Relaxed structures from a DFT study of CHCHC adsorbed on Ni/Si-terminated NiSi(010) (axes b < a < c)

They can include metastable forms and reference structures, such as a clean host or a free molecule. Learned potentials proposed many of the starting structures, and made any amorphous part.

A slab (C3H2Ni40Si40), relaxed in rev-vdW-DF2 with the first 32 atoms held:
85
Lattice="11.2008 0 0 -5.6004 10.3126 0 0 0 22.5" pbc="T T F"
Ni 1.742 0.04 6
Ni 7.342 0.04 6
Si -0.473 0.931 6
Si 5.128 0.931 6
Ni 1.058 2.618 6
Ni 6.659 2.618 6
Si 3.273 3.509 6
Si 8.873 3.509 6
Ni 1.742 5.196 6
Ni 7.343 5.196 6
Si -0.473 6.087 6
Si 5.128 6.087 6
Ni 1.058 7.774 6
Ni 6.659 7.774 6
Si -2.328 8.666 6
Si 3.273 8.666 6
Si 2.328 1.647 7.682
Si 7.928 1.647 7.682
Ni -1.058 2.538 7.682
Ni 4.542 2.538 7.682
Si 0.473 4.225 7.682
Si 6.073 4.225 7.682
Ni -1.742 5.117 7.682
Ni 3.858 5.117 7.682
Si -3.273 6.803 7.682
Si 2.328 6.803 7.682
Ni -1.058 7.695 7.682
Ni 4.542 7.695 7.682
Si 0.473 9.382 7.682
Si 6.073 9.382 7.682
Ni -1.742 10.273 7.682
Ni 3.858 10.273 7.682
Ni 6.659 2.622 9.33
Si 3.251 3.536 9.333
Si 8.85 3.526 9.332
Ni 7.352 5.23 9.332
Ni 1.054 7.777 9.341
Ni 1.749 0.05 9.365
Ni 7.349 0.034 9.378
Si -0.461 0.915 9.353
Si 5.143 0.902 9.35
Ni 1.065 2.626 9.38
Ni 1.736 5.216 9.374
Si -0.49 6.103 9.358
Si 5.115 6.121 9.358
Ni 6.649 7.794 9.381
Si -2.327 8.686 9.367
Si 3.28 8.655 9.373
Ni 4.566 2.541 10.891
Si 2.393 1.643 11.041
Si 7.931 1.663 11.03
Ni -1.065 2.526 10.961
Si 0.42 4.247 11.02
Si 6.079 4.258 10.953
Ni -1.77 5.125 11.045
Ni -1.091 7.696 11.036
Si 0.467 9.349 11.03
Si 6.04 9.382 11.035
Ni 3.896 5.129 11.064
Si -3.289 6.78 11.067
Si 2.311 6.807 11.056
Ni 4.484 7.697 11.12
Ni -1.684 10.29 11.113
Ni 3.85 10.271 11.065
Ni 1.055 2.654 12.497
Ni 1.73 0.067 12.554
Ni 7.253 0.126 12.577
Ni 6.676 2.716 12.591
Si 8.881 3.448 12.636
Si 3.205 3.483 12.623
Ni 1.723 5.212 12.551
Ni 1.028 7.807 12.604
Ni 6.639 7.797 12.556
Si -0.398 0.931 12.68
Ni 7.344 5.157 12.656
Si -0.402 6.046 12.7
Si 5.167 6.044 12.743
Si -2.432 8.63 12.678
Si 3.116 8.704 12.719
Si 5.12 0.961 12.837
C 4.692 2.687 13.497
C 5.79 4.933 14.108
C 5.614 3.498 14.242
H 6.251 5.419 14.979
H 6.16 3.03 15.073

A slab (C3H2Ni40Si40), relaxed in rev-vdW-DF2 with the first 32 atoms held:
85
Lattice="11.2008 0 0 -5.6004 10.3126 0 0 0 22.5" pbc="T T F"
Ni 1.742 0.04 6
Ni 7.342 0.04 6
Si -0.473 0.931 6
Si 5.128 0.931 6
Ni 1.058 2.618 6
Ni 6.659 2.618 6
Si 3.273 3.509 6
Si 8.873 3.509 6
Ni 1.742 5.196 6
Ni 7.343 5.196 6
Si -0.473 6.087 6
Si 5.128 6.087 6
Ni 1.058 7.774 6
Ni 6.659 7.774 6
Si -2.328 8.666 6
Si 3.273 8.666 6
Si 2.328 1.647 7.682
Si 7.928 1.647 7.682
Ni -1.058 2.538 7.682
Ni 4.542 2.538 7.682
Si 0.473 4.225 7.682
Si 6.073 4.225 7.682
Ni -1.742 5.117 7.682
Ni 3.858 5.117 7.682
Si -3.273 6.803 7.682
Si 2.328 6.803 7.682
Ni -1.058 7.695 7.682
Ni 4.542 7.695 7.682
Si 0.473 9.382 7.682
Si 6.073 9.382 7.682
Ni -1.742 10.273 7.682
Ni 3.858 10.273 7.682
Si 3.258 3.486 9.349
Si 8.854 3.497 9.341
Ni 1.755 5.198 9.34
Ni 7.344 5.214 9.344
Si -0.431 6.093 9.309
Si 5.133 6.123 9.335
Ni 1.081 7.785 9.339
Si -2.35 8.703 9.329
Ni 1.722 0.051 9.373
Ni 7.357 0.05 9.371
Si -0.488 0.92 9.377
Si 5.13 0.955 9.365
Ni 1.053 2.617 9.381
Ni 6.656 2.631 9.354
Ni 6.64 7.797 9.369
Si 3.302 8.662 9.403
Ni -1.719 5.12 10.93
Ni 3.871 5.103 10.945
Ni -1.062 7.709 10.928
Ni -1.073 2.536 11.027
Ni 4.507 2.56 11.031
Si 6.071 4.244 10.996
Si 0.427 4.251 11.002
Si -3.218 6.829 10.988
Si 0.461 9.372 10.983
Si 2.346 1.641 11.05
Si 7.908 1.673 11.071
Si 2.306 6.769 11.058
Si 6.039 9.336 11.074
Ni -1.706 10.293 11.057
Ni 3.855 10.277 11.103
Ni 4.493 7.639 11.172
Ni 1.088 2.721 12.54
Ni 7.45 5.245 12.492
Ni 1.784 0.024 12.55
Ni 7.27 0.085 12.559
Si -0.305 0.942 12.641
Ni 1.577 5.26 12.596
Ni 0.974 7.807 12.563
Ni 6.718 7.759 12.575
Ni 6.616 2.735 12.654
Si 8.825 3.487 12.666
Si 5.275 5.959 12.725
Si -0.583 6.116 12.695
Si -2.326 8.58 12.697
Si 3.102 8.65 12.696
Si 5.142 0.77 12.812
Si 3.214 3.62 12.817
C 4.661 2.432 13.445
C 4.444 4.747 13.959
C 5.263 3.491 14.181
H 4.019 5.195 14.87
H 5.915 3.37 15.056
